Relaxed structures from a DFT study of these cases:
- tris(dimethylamino)silane adsorbed on amorphous Si3N4 with 4.3 NH2 and 4.3 NH per nm²
- the reaction N-H* + SiH(NMe2)3 → N-SiH(NMe2)2* + HNMe2 (SiH(NMe2)3 = tris(dimethylamino)silane) on amorphous Si3N4 with 4.3 NH2 and 4.3 NH per nm²
- the reaction N-H* + SiH(NMe2)3 → N-Si(NMe2)3* + H2 (SiH(NMe2)3 = tris(dimethylamino)silane) on amorphous Si3N4 with 4.3 NH2 and 4.3 NH per nm²

They can include metastable forms and reference structures, such as a clean host or a free molecule. Learned potentials proposed many of the starting structures, and made any amorphous part.

A slab (C4H40N48Si32), relaxed in r2SCAN+rVV10 with the first 39 atoms held:
124
Lattice="10.7284 0 0 0.5929 10.8538 0 0 0 30" pbc="T T F"
H 2.188 4.547 6
H 5.754 2.33 6.18
H 10.494 4.26 6.169
H 3.997 7.335 6.398
H 6.981 8.052 6.418
H 3.483 2.948 6.589
H 6.258 10.457 6.727
H 5.228 4.858 6.786
Si 1.007 4.578 6.898
H 1.956 8.568 7.009
H 10.335 1.802 7.178
N 3.734 6.919 7.282
Si 5.192 1.868 7.478
N 3.711 2.662 7.536
N 8.811 6.255 7.483
H 2.967 10.382 7.474
N 5.474 0.144 7.553
H 8.732 0.884 7.606
H 11.187 8.916 7.608
N 0.959 6.191 7.706
Si 7.428 7.49 7.714
N 8.138 0.096 7.828
Si 4.791 5.75 7.882
Si 2.231 7.385 7.867
N 10.335 8.554 8.019
N 1.193 3.546 8.276
Si 10.277 6.88 8.401
N 3.258 10.443 8.433
Si 10.619 2.415 8.501
N 6.178 6.616 8.522
Si 6.696 0.455 8.708
N 6.376 2.136 8.84
Si 2.89 3.427 8.774
Si 9.291 9.658 8.783
Si 8.696 4.95 8.914
N 7.897 8.588 8.904
N 9.094 3.269 8.985
N 3.942 4.813 9.137
N 2.371 7.853 9.543
Si 2.268 0.796 9.616
N 0.547 1.141 9.557
Si 3.485 9.261 9.63
Si 7.497 3.028 9.84
N 9.792 5.969 9.783
N 7.276 4.741 9.896
N 3.085 2.26 9.996
N 4.978 8.624 10.002
Si 6.637 8.918 10.04
Si 6.423 6.2 10.219
N 7.101 10.532 10.341
N 9.648 10.538 10.307
Si 3.922 5.087 10.826
N 3.431 10.56 10.811
Si 10.535 0.27 10.89
Si 1.967 7.058 11.099
N 7.026 7.595 11.111
N 5.01 6.28 11.249
N 2.298 5.334 11.286
Si 10.025 5.748 11.439
N 7.791 2.457 11.461
Si 8.428 10.351 11.497
Si 3.653 2.445 11.625
N 4.641 3.785 11.601
Si 4.703 7.941 11.618
N 0.974 9.668 11.573
N 11.108 7.05 11.743
N 10.505 4.115 11.793
N 3.03 7.987 12.142
N 4.736 1.267 12.258
N 10.496 1.352 12.266
Si 9.442 2.759 12.276
N 8.969 8.874 12.344
Si 4.373 10.701 12.274
Si 1.425 4.236 12.373
Si 10.637 8.576 12.386
Si 6.453 1.773 12.547
H 5.108 4.006 12.477
N 8.725 6.037 12.517
Si 7.926 7.529 12.548
N 2.216 2.698 12.572
N 5.251 9.27 12.602
Si 2.133 9.362 12.823
N 7.384 0.385 12.892
H 8.559 5.34 13.232
Si 1.281 1.39 13.264
N 2.929 10.812 13.322
H 5.804 9.126 13.441
H 7.866 10.664 13.714
N 6.225 2.888 13.829
N 9.085 3.189 13.926
N 0.853 8.766 13.857
N 1.298 4.808 14.006
H 0.905 5.733 14.142
N 7.12 7.725 14.074
H 7.049 3.333 14.214
H 9.865 3.718 14.31
H 6.535 6.965 14.402
H 8.934 2.39 14.533
H 5.504 2.692 14.507
H 2.148 4.745 14.552
H 7.787 7.963 14.803
N 0.867 1.637 14.91
H 3.33 8.11 15.019
H 9.989 10.849 15.021
H 0.788 2.584 15.251
H 1.394 1.057 15.548
Si 0.61 8.408 15.495
H 0.422 6.94 15.724
H 8.417 10.556 15.809
C 9.505 10.444 15.911
C 3.315 8.576 16.009
H 4.007 9.427 15.978
N 9.849 9.046 16.083
N 1.976 9 16.363
H 3.714 7.84 16.725
H 9.219 0.208 16.77
H 8.077 8.502 17.08
C 9.167 8.433 17.205
H 9.435 7.378 17.282
C 1.887 9.521 17.707
H 2.549 10.389 17.832
H 0.869 9.846 17.923
H 9.407 8.917 18.165
H 2.18 8.78 18.469

A slab (C4H40N48Si32), relaxed in r2SCAN+rVV10 with the first 39 atoms held:
124
Lattice="10.7284 0 0 0.5929 10.8538 0 0 0 30" pbc="T T F"
H 2.188 4.547 6
H 5.754 2.33 6.18
H 10.494 4.26 6.169
H 3.997 7.335 6.398
H 6.981 8.052 6.418
H 3.483 2.948 6.589
H 6.258 10.457 6.727
H 5.228 4.858 6.786
Si 1.007 4.578 6.898
H 1.956 8.568 7.009
H 10.335 1.802 7.178
N 3.734 6.919 7.282
Si 5.192 1.868 7.478
N 3.711 2.662 7.536
N 8.811 6.255 7.483
H 2.967 10.382 7.474
N 5.474 0.144 7.553
H 8.732 0.884 7.606
H 11.187 8.916 7.608
N 0.959 6.191 7.706
Si 7.428 7.49 7.714
N 8.138 0.096 7.828
Si 4.791 5.75 7.882
Si 2.231 7.385 7.867
N 10.335 8.554 8.019
N 1.193 3.546 8.276
Si 10.277 6.88 8.401
N 3.258 10.443 8.433
Si 10.619 2.415 8.501
N 6.178 6.616 8.522
Si 6.696 0.455 8.708
N 6.376 2.136 8.84
Si 2.89 3.427 8.774
Si 9.291 9.658 8.783
Si 8.696 4.95 8.914
N 7.897 8.588 8.904
N 9.094 3.269 8.985
N 3.942 4.813 9.137
N 2.371 7.853 9.543
Si 2.267 0.796 9.616
N 0.546 1.141 9.558
Si 3.484 9.261 9.632
Si 7.497 3.029 9.839
N 9.793 5.97 9.783
N 7.276 4.742 9.896
N 3.089 2.258 9.991
N 4.978 8.625 10.002
Si 6.636 8.918 10.04
Si 6.423 6.201 10.219
N 7.1 10.532 10.341
N 9.648 10.533 10.31
Si 3.922 5.088 10.826
N 3.429 10.562 10.813
Si 10.535 0.268 10.891
Si 1.966 7.058 11.1
N 7.027 7.595 11.11
N 5.01 6.28 11.249
N 2.297 5.333 11.283
Si 10.026 5.748 11.44
N 7.791 2.455 11.459
Si 8.426 10.35 11.5
Si 3.655 2.443 11.619
N 4.639 3.784 11.6
Si 4.702 7.941 11.619
N 0.975 9.669 11.578
N 11.108 7.05 11.748
N 10.504 4.112 11.786
N 3.031 7.986 12.142
N 4.737 1.266 12.257
N 10.491 1.349 12.268
Si 9.441 2.759 12.273
Si 4.373 10.701 12.276
Si 1.426 4.228 12.364
Si 10.636 8.578 12.393
N 8.966 8.873 12.353
Si 6.452 1.774 12.546
H 5.107 4.003 12.476
N 8.727 6.036 12.518
Si 7.924 7.526 12.549
N 2.215 2.688 12.558
N 5.25 9.271 12.602
Si 2.135 9.357 12.829
N 7.381 0.386 12.893
H 8.548 5.334 13.224
Si 1.277 1.386 13.257
N 2.931 10.81 13.331
H 5.806 9.127 13.439
H 7.855 10.667 13.716
N 6.225 2.894 13.823
N 9.085 3.192 13.922
N 0.852 8.771 13.861
N 1.3 4.788 13.999
H 0.936 5.722 14.148
N 7.098 7.706 14.067
H 7.051 3.338 14.206
H 9.851 3.744 14.301
H 6.481 6.958 14.36
H 8.937 2.399 14.538
H 5.513 2.692 14.509
H 2.133 4.674 14.561
H 7.743 7.91 14.825
H 9.928 10.665 14.842
N 0.861 1.648 14.903
H 0.673 2.6 15.185
H 4.043 8.377 15.368
H 1.523 1.227 15.54
H 3.075 6.904 15.535
Si 0.724 8.325 15.496
H 0.476 6.863 15.655
H 8.471 10.369 15.83
C 9.572 10.386 15.833
C 3.36 7.832 16.039
N 10.091 9.089 16.21
N 2.181 8.606 16.367
H 9.289 0.323 16.533
H 3.176 10.472 16.457
H 3.922 7.568 16.945
C 2.483 9.846 17.043
H 1.567 10.414 17.214
C 9.667 8.667 17.53
H 8.571 8.642 17.597
H 10.042 7.665 17.748
H 2.957 9.657 18.015
H 10.028 9.341 18.32

A slab (H28N46Si31), relaxed in r2SCAN+rVV10 with the first 39 atoms held:
105
Lattice="10.7284 0 0 0.5929 10.8538 0 0 0 30" pbc="T T F"
H 2.188 4.547 6
H 5.754 2.33 6.18
H 10.494 4.261 6.169
H 3.997 7.335 6.398
H 6.981 8.052 6.417
H 3.483 2.948 6.589
H 6.258 10.457 6.727
H 5.228 4.859 6.786
Si 1.007 4.577 6.898
H 1.956 8.568 7.009
H 10.335 1.802 7.178
N 3.734 6.919 7.282
Si 5.192 1.868 7.478
N 3.711 2.662 7.536
N 8.811 6.255 7.483
H 2.967 10.382 7.474
N 5.474 0.144 7.553
H 8.732 0.884 7.606
H 11.187 8.916 7.608
N 0.959 6.191 7.706
Si 7.428 7.49 7.714
N 8.138 0.096 7.828
Si 4.791 5.75 7.882
Si 2.231 7.385 7.867
N 10.335 8.554 8.019
N 1.193 3.546 8.275
Si 10.277 6.88 8.401
N 3.258 10.443 8.433
Si 10.619 2.415 8.501
N 6.178 6.616 8.522
Si 6.697 0.455 8.707
N 6.376 2.136 8.839
Si 2.889 3.427 8.774
Si 9.291 9.658 8.783
Si 8.696 4.95 8.914
N 7.897 8.588 8.904
N 9.094 3.269 8.985
N 3.942 4.813 9.137
N 2.371 7.853 9.543
Si 2.26 0.795 9.617
N 0.538 1.134 9.558
Si 3.486 9.26 9.628
Si 7.498 3.029 9.837
N 9.798 5.967 9.785
N 7.274 4.739 9.891
N 3.067 2.265 10.006
N 4.98 8.624 9.998
Si 6.639 8.916 10.039
Si 6.424 6.198 10.215
N 7.101 10.531 10.344
N 9.645 10.518 10.316
Si 3.916 5.095 10.824
N 3.43 10.558 10.806
Si 10.525 0.267 10.897
Si 1.963 7.065 11.101
N 7.038 7.587 11.096
N 5.013 6.282 11.247
N 2.291 5.342 11.27
Si 10.037 5.744 11.443
N 7.79 2.458 11.457
Si 8.424 10.338 11.511
Si 3.645 2.45 11.634
N 4.625 3.793 11.604
Si 4.702 7.942 11.613
N 0.966 9.681 11.612
N 10.528 4.111 11.799
N 11.11 7.052 11.762
N 3.035 7.988 12.145
N 4.742 1.272 12.245
N 10.482 1.357 12.265
Si 9.441 2.778 12.272
Si 4.383 10.704 12.259
Si 1.446 4.257 12.395
Si 10.637 8.575 12.423
N 8.958 8.862 12.376
Si 6.454 1.777 12.537
H 5.098 4.013 12.476
N 8.723 6.017 12.504
Si 7.921 7.505 12.539
N 2.22 2.7 12.612
N 5.269 9.276 12.581
Si 2.147 9.365 12.839
N 7.386 0.391 12.9
Si 1.264 1.385 13.241
H 8.605 5.331 13.241
N 2.954 10.826 13.313
H 5.756 9.112 13.456
H 7.84 10.666 13.716
N 6.21 2.892 13.816
N 9.046 3.231 13.905
N 0.861 8.812 13.876
N 1.401 4.953 13.976
H 1.433 5.96 14.037
N 7.037 7.626 14.034
H 6.982 3.435 14.174
H 6.415 6.856 14.25
H 9.885 3.574 14.368
H 8.685 2.469 14.468
H 5.462 2.737 14.471
H 0.953 8.148 14.63
H 1.989 4.527 14.675
H 7.63 7.788 14.839
N 0.751 1.723 14.851
H 10.645 1.214 15.115
H 1.463 1.531 15.544

A slab (C6H45N49Si32), relaxed in r2SCAN+rVV10 with the first 39 atoms held:
132
Lattice="10.7284 0 0 0.5929 10.8538 0 0 0 30" pbc="T T F"
H 2.188 4.547 6
H 5.754 2.33 6.18
H 10.494 4.261 6.169
H 3.997 7.335 6.398
H 6.981 8.052 6.417
H 3.483 2.948 6.589
H 6.258 10.457 6.727
H 5.228 4.859 6.786
Si 1.007 4.577 6.898
H 1.956 8.568 7.009
H 10.335 1.802 7.178
N 3.734 6.919 7.282
Si 5.192 1.868 7.478
N 3.711 2.662 7.536
N 8.811 6.255 7.483
H 2.967 10.382 7.474
N 5.474 0.144 7.553
H 8.732 0.884 7.606
H 11.187 8.916 7.608
N 0.959 6.191 7.706
Si 7.428 7.49 7.714
N 8.138 0.096 7.828
Si 4.791 5.75 7.882
Si 2.231 7.385 7.867
N 10.335 8.554 8.019
N 1.193 3.546 8.275
Si 10.277 6.88 8.401
N 3.258 10.443 8.433
Si 10.619 2.415 8.501
N 6.178 6.616 8.522
Si 6.697 0.455 8.707
N 6.376 2.136 8.839
Si 2.889 3.427 8.774
Si 9.291 9.658 8.783
Si 8.696 4.95 8.914
N 7.897 8.588 8.904
N 9.094 3.269 8.985
N 3.942 4.813 9.137
N 2.371 7.853 9.543
Si 2.258 0.795 9.617
N 0.536 1.134 9.557
Si 3.485 9.262 9.629
Si 7.499 3.028 9.836
N 9.808 5.951 9.786
N 7.273 4.74 9.89
N 3.065 2.265 10.006
N 4.978 8.625 9.999
Si 6.637 8.917 10.038
Si 6.424 6.199 10.216
N 7.099 10.531 10.344
N 9.642 10.516 10.316
Si 3.915 5.099 10.824
N 3.426 10.558 10.806
Si 10.523 0.266 10.895
Si 1.958 7.073 11.091
N 7.037 7.59 11.095
N 5.012 6.284 11.25
N 2.291 5.348 11.273
N 7.794 2.455 11.451
Si 10.041 5.744 11.452
Si 8.422 10.336 11.51
Si 3.647 2.454 11.63
N 4.627 3.796 11.601
Si 4.696 7.945 11.614
N 0.963 9.683 11.608
N 11.103 7.065 11.745
N 10.539 4.123 11.869
N 3.027 7.989 12.143
N 4.736 1.272 12.243
N 10.486 1.354 12.263
Si 9.441 2.77 12.285
Si 4.373 10.707 12.264
Si 1.47 4.279 12.431
Si 10.635 8.58 12.427
N 8.954 8.864 12.382
Si 6.452 1.776 12.528
H 5.1 4.011 12.474
N 8.719 6.02 12.5
Si 7.916 7.507 12.54
N 2.227 2.715 12.613
N 5.258 9.277 12.587
Si 2.136 9.37 12.841
N 7.381 0.39 12.897
Si 1.268 1.405 13.24
H 8.581 5.323 13.223
N 2.94 10.833 13.314
H 5.742 9.11 13.462
H 1.672 6.132 13.664
H 7.835 10.668 13.715
N 6.208 2.897 13.797
N 8.992 3.187 13.912
N 1.599 5.151 13.932
N 0.86 8.8 13.878
N 7.023 7.619 14.031
H 6.994 3.423 14.156
H 6.419 6.835 14.252
H 8.62 2.389 14.417
H 9.827 3.47 14.422
H 5.489 2.709 14.474
H 0.989 8.105 14.61
H 3.477 3.415 14.656
H 3.538 6.79 14.724
N 0.744 1.851 14.807
H 7.602 7.81 14.84
H 0.082 1.227 15.246
H 9.896 6.625 15.227
H 1.437 2.16 15.48
H 8.66 5.397 15.527
H 3.234 8.334 15.527
Si 1.436 5.152 15.637
C 3.644 3.492 15.73
C 3.233 7.244 15.669
H 4.496 4.171 15.904
C 9.541 5.892 15.956
H 3.932 2.5 16.109
N 1.912 6.776 16.067
N 10.576 4.925 16.252
N 2.437 3.952 16.39
H 3.996 7.015 16.43
H 9.226 3.396 16.755
H 9.214 6.436 16.857
C 10.126 3.888 17.151
H 1.352 8.483 17.16
H 10.895 3.129 17.276
C 1.491 7.404 17.306
H 0.548 6.981 17.649
C 2.642 4.088 17.824
H 9.866 4.29 18.142
H 3.51 4.725 18.053
H 2.232 7.274 18.109
H 2.821 3.109 18.286
H 1.767 4.529 18.304

A slab (C6H45N49Si32), relaxed in r2SCAN+rVV10 with the first 39 atoms held:
132
Lattice="10.7284 0 0 0.5929 10.8538 0 0 0 30" pbc="T T F"
H 2.188 4.547 6
H 5.754 2.33 6.18
H 10.494 4.26 6.169
H 3.997 7.335 6.398
H 6.981 8.052 6.418
H 3.483 2.948 6.589
H 6.258 10.457 6.727
H 5.228 4.858 6.786
Si 1.007 4.578 6.898
H 1.956 8.568 7.009
H 10.335 1.802 7.178
N 3.734 6.919 7.282
Si 5.192 1.868 7.478
N 3.711 2.662 7.536
N 8.811 6.255 7.483
H 2.967 10.382 7.474
N 5.474 0.144 7.553
H 8.732 0.884 7.606
H 11.187 8.916 7.608
N 0.959 6.191 7.706
Si 7.428 7.49 7.714
N 8.138 0.096 7.828
Si 4.791 5.75 7.882
Si 2.231 7.385 7.867
N 10.335 8.554 8.019
N 1.193 3.546 8.275
Si 10.277 6.88 8.401
N 3.258 10.443 8.433
Si 10.619 2.415 8.501
N 6.178 6.616 8.522
Si 6.696 0.455 8.708
N 6.376 2.136 8.839
Si 2.89 3.427 8.774
Si 9.291 9.658 8.783
Si 8.696 4.95 8.914
N 7.897 8.588 8.904
N 9.094 3.269 8.985
N 3.942 4.813 9.137
N 2.371 7.853 9.543
Si 2.259 0.795 9.617
N 0.537 1.134 9.557
Si 3.485 9.262 9.628
Si 7.498 3.028 9.835
N 9.808 5.951 9.786
N 7.273 4.74 9.89
N 3.066 2.265 10.006
N 4.977 8.625 9.999
Si 6.637 8.917 10.038
Si 6.424 6.199 10.216
N 7.099 10.531 10.344
N 9.642 10.516 10.315
Si 3.915 5.099 10.824
N 3.426 10.559 10.806
Si 10.523 0.266 10.895
Si 1.958 7.073 11.091
N 7.037 7.59 11.095
N 5.012 6.284 11.249
N 2.29 5.348 11.272
N 7.794 2.455 11.451
Si 10.042 5.744 11.452
Si 8.422 10.336 11.51
Si 3.647 2.454 11.63
N 4.626 3.797 11.602
Si 4.696 7.945 11.614
N 0.963 9.683 11.608
N 11.103 7.065 11.744
N 10.539 4.123 11.87
N 3.027 7.989 12.144
N 4.736 1.272 12.243
N 10.486 1.354 12.263
Si 9.44 2.77 12.284
Si 4.373 10.707 12.263
Si 1.47 4.279 12.431
Si 10.635 8.58 12.426
N 8.954 8.863 12.38
Si 6.452 1.776 12.528
H 5.098 4.012 12.476
N 8.72 6.021 12.501
Si 7.916 7.507 12.539
N 2.226 2.715 12.612
N 5.257 9.277 12.587
Si 2.135 9.369 12.842
N 7.382 0.389 12.897
Si 1.267 1.404 13.239
H 8.578 5.322 13.221
N 2.939 10.833 13.313
H 5.747 9.112 13.46
H 1.679 6.132 13.665
H 7.838 10.668 13.715
N 6.207 2.893 13.801
N 8.991 3.186 13.911
N 1.602 5.151 13.932
N 0.859 8.8 13.877
N 7.023 7.621 14.031
H 6.987 3.423 14.163
H 6.407 6.844 14.244
H 8.614 2.389 14.414
H 9.825 3.468 14.424
H 5.484 2.702 14.473
H 0.984 8.107 14.612
H 3.478 3.417 14.664
H 3.52 6.814 14.727
N 0.745 1.852 14.806
H 7.605 7.795 14.841
H 0.07 1.236 15.239
H 9.888 6.628 15.245
H 1.443 2.139 15.482
H 8.654 5.392 15.523
Si 1.431 5.15 15.636
H 3.211 8.345 15.552
C 3.641 3.489 15.739
C 3.216 7.254 15.678
H 4.498 4.16 15.918
C 9.533 5.884 15.962
H 3.92 2.493 16.115
N 1.897 6.775 16.073
N 10.57 4.916 16.248
N 2.434 3.954 16.394
H 3.981 7.017 16.435
H 9.221 3.384 16.744
H 9.201 6.413 16.869
C 10.122 3.872 17.14
H 1.325 8.471 17.178
H 10.891 3.112 17.257
C 1.471 7.392 17.316
H 0.532 6.96 17.656
C 2.633 4.094 17.828
H 9.865 4.267 18.136
H 3.48 4.758 18.063
H 2.214 7.262 18.118
H 2.842 3.12 18.288
H 1.745 4.507 18.308

A slab (C6H47N49Si32), relaxed in r2SCAN+rVV10 with the first 39 atoms held:
134
Lattice="10.7284 0 0 0.5929 10.8538 0 0 0 30" pbc="T T F"
H 2.188 4.547 6
H 5.754 2.33 6.18
H 10.494 4.26 6.169
H 3.997 7.335 6.398
H 6.981 8.052 6.418
H 3.483 2.948 6.589
H 6.258 10.457 6.727
H 5.228 4.858 6.786
Si 1.007 4.578 6.898
H 1.956 8.568 7.009
H 10.335 1.802 7.178
N 3.734 6.919 7.282
Si 5.192 1.868 7.478
N 3.711 2.662 7.536
N 8.811 6.255 7.483
H 2.967 10.382 7.474
N 5.474 0.144 7.553
H 8.732 0.884 7.606
H 11.187 8.916 7.608
N 0.959 6.191 7.706
Si 7.428 7.49 7.714
N 8.138 0.096 7.828
Si 4.791 5.75 7.882
Si 2.231 7.385 7.867
N 10.335 8.554 8.019
N 1.193 3.546 8.276
Si 10.277 6.88 8.401
N 3.258 10.443 8.433
Si 10.619 2.415 8.501
N 6.178 6.616 8.522
Si 6.696 0.455 8.708
N 6.376 2.136 8.84
Si 2.89 3.427 8.774
Si 9.291 9.658 8.783
Si 8.696 4.95 8.914
N 7.897 8.588 8.904
N 9.094 3.269 8.985
N 3.942 4.813 9.137
N 2.371 7.853 9.543
Si 2.251 0.795 9.613
N 0.53 1.133 9.56
Si 3.477 9.262 9.639
Si 7.495 3.032 9.841
N 9.794 5.975 9.78
N 7.274 4.746 9.89
N 3.069 2.26 9.995
N 4.977 8.636 9.994
Si 6.628 8.927 10.015
Si 6.417 6.205 10.218
N 7.103 10.532 10.347
N 9.649 10.501 10.316
Si 3.927 5.084 10.827
N 3.394 10.564 10.815
Si 10.525 0.258 10.903
Si 1.991 7.071 11.115
N 6.974 7.631 11.131
N 5.01 6.275 11.242
N 2.309 5.341 11.295
Si 10.036 5.746 11.43
N 7.785 2.461 11.46
Si 8.43 10.296 11.504
Si 3.643 2.441 11.62
N 4.636 3.777 11.603
Si 4.774 7.949 11.635
N 0.951 9.669 11.631
N 10.519 4.113 11.775
N 0.397 7.035 11.767
N 3.073 8.011 12.143
N 4.725 1.254 12.23
N 10.472 1.355 12.266
Si 9.439 2.774 12.259
Si 4.334 10.706 12.28
Si 1.431 4.237 12.367
Si 10.634 8.549 12.435
N 8.955 8.826 12.368
Si 6.438 1.751 12.53
H 5.095 3.992 12.485
N 8.704 5.994 12.469
N 2.207 2.693 12.578
Si 7.904 7.479 12.57
N 5.217 9.283 12.684
N 7.283 0.297 12.87
Si 2.136 9.346 12.851
H 6.174 9.545 12.891
H 8.566 5.298 13.191
Si 1.254 1.389 13.264
N 2.91 10.821 13.336
H 7.575 0.026 13.799
N 6.248 2.865 13.818
N 9.088 3.241 13.9
N 0.863 8.77 13.886
N 1.3 4.832 14.003
H 7.08 3.344 14.142
H 0.967 5.787 14.072
N 7.098 7.403 14.075
H 9.875 3.764 14.279
H 6.66 6.52 14.301
H 8.903 2.472 14.533
H 2.159 4.756 14.535
H 6.578 8.159 14.501
H 5.618 2.613 14.566
H 0.966 8.099 14.632
H 5.134 0.245 14.861
N 0.815 1.653 14.906
H 0.731 2.611 15.217
H 4.107 9.42 15.291
H 9.679 9.983 15.36
H 1.387 1.129 15.553
H 3.73 1.862 15.675
H 4.503 7.743 15.679
H 8.362 8.855 15.715
H 9.041 1.314 16.141
C 4.483 8.766 16.079
C 8.909 9.717 16.094
Si 6.31 10.807 16.192
N 8.019 10.842 16.347
N 5.81 9.187 16.496
C 3.977 2.059 16.722
C 8.165 1.159 16.783
H 7.536 2.049 16.757
H 4.199 3.131 16.827
H 3.771 8.78 16.917
H 9.436 9.414 17.012
N 5.095 1.245 17.143
H 6.555 7.351 17.213
H 3.075 1.858 17.32
C 6.344 8.369 17.565
H 8.549 1.04 17.807
H 7.275 8.791 17.943
H 5.639 8.292 18.405
C 5.421 1.399 18.544
H 6.234 0.726 18.821
H 5.742 2.424 18.773
H 4.559 1.172 19.189

A slab (H28N46Si31), relaxed in r2SCAN+rVV10 with the first 39 atoms held:
105
Lattice="10.7284 0 0 0.5929 10.8538 0 0 0 30" pbc="T T F"
H 2.188 4.547 6
H 5.754 2.33 6.18
H 10.494 4.26 6.169
H 3.997 7.335 6.398
H 6.981 8.052 6.418
H 3.483 2.948 6.589
H 6.258 10.457 6.727
H 5.228 4.858 6.786
Si 1.007 4.578 6.898
H 1.956 8.568 7.009
H 10.335 1.802 7.178
N 3.734 6.919 7.282
Si 5.192 1.868 7.478
N 3.711 2.662 7.536
N 8.811 6.255 7.483
H 2.967 10.382 7.474
N 5.474 0.144 7.553
H 8.732 0.884 7.606
H 11.187 8.916 7.608
N 0.959 6.191 7.706
Si 7.428 7.49 7.714
N 8.138 0.096 7.828
Si 4.791 5.75 7.882
Si 2.231 7.385 7.867
N 10.335 8.554 8.019
N 1.193 3.546 8.276
Si 10.277 6.88 8.401
N 3.258 10.443 8.433
Si 10.619 2.415 8.501
N 6.178 6.616 8.522
Si 6.696 0.455 8.708
N 6.376 2.136 8.84
Si 2.89 3.427 8.774
Si 9.291 9.658 8.783
Si 8.696 4.95 8.914
N 7.897 8.588 8.904
N 9.094 3.269 8.985
N 3.942 4.813 9.137
N 2.371 7.853 9.543
Si 2.257 0.797 9.612
N 0.537 1.139 9.559
Si 3.472 9.264 9.641
Si 7.495 3.03 9.846
N 9.788 5.978 9.785
N 7.28 4.75 9.907
N 3.077 2.262 9.995
N 4.974 8.642 9.99
Si 6.623 8.932 10.008
Si 6.404 6.203 10.217
N 7.104 10.533 10.342
N 9.654 10.518 10.302
Si 3.923 5.075 10.826
N 3.397 10.567 10.814
Si 10.532 0.261 10.898
Si 2.002 7.067 11.113
N 6.935 7.642 11.147
N 4.995 6.274 11.225
N 2.307 5.333 11.293
Si 10.042 5.755 11.439
N 7.783 2.455 11.466
Si 8.437 10.294 11.485
Si 3.644 2.439 11.625
N 4.641 3.773 11.607
Si 4.784 7.948 11.63
N 0.961 9.67 11.615
N 10.506 4.113 11.774
N 0.411 7.035 11.756
N 3.08 8.013 12.141
N 4.72 1.247 12.24
N 10.472 1.351 12.267
Si 9.439 2.766 12.265
N 8.97 8.815 12.306
Si 4.325 10.701 12.285
Si 1.423 4.234 12.365
Si 10.643 8.549 12.41
Si 6.437 1.735 12.534
H 5.097 4.004 12.486
N 8.761 6.049 12.539
N 2.203 2.692 12.574
Si 7.892 7.498 12.564
N 5.223 9.286 12.694
H 6.186 9.58 12.839
N 7.268 0.265 12.862
Si 2.134 9.345 12.85
H 8.391 5.257 13.051
Si 1.254 1.388 13.269
N 2.905 10.818 13.337
H 7.642 0.02 13.765
N 6.246 2.808 13.844
N 9.082 3.213 13.91
N 0.85 8.773 13.871
N 1.285 4.835 13.996
N 6.972 7.422 13.999
H 0.922 5.78 14.055
H 7.053 3.303 14.2
H 6.224 8.053 14.236
H 9.828 3.804 14.269
H 8.991 2.427 14.545
H 5.523 2.633 14.524
H 2.147 4.795 14.526
H 0.949 8.105 14.62
H 7.396 7.004 14.812
N 0.813 1.662 14.906
H 0.722 2.622 15.205
H 1.384 1.146 15.56
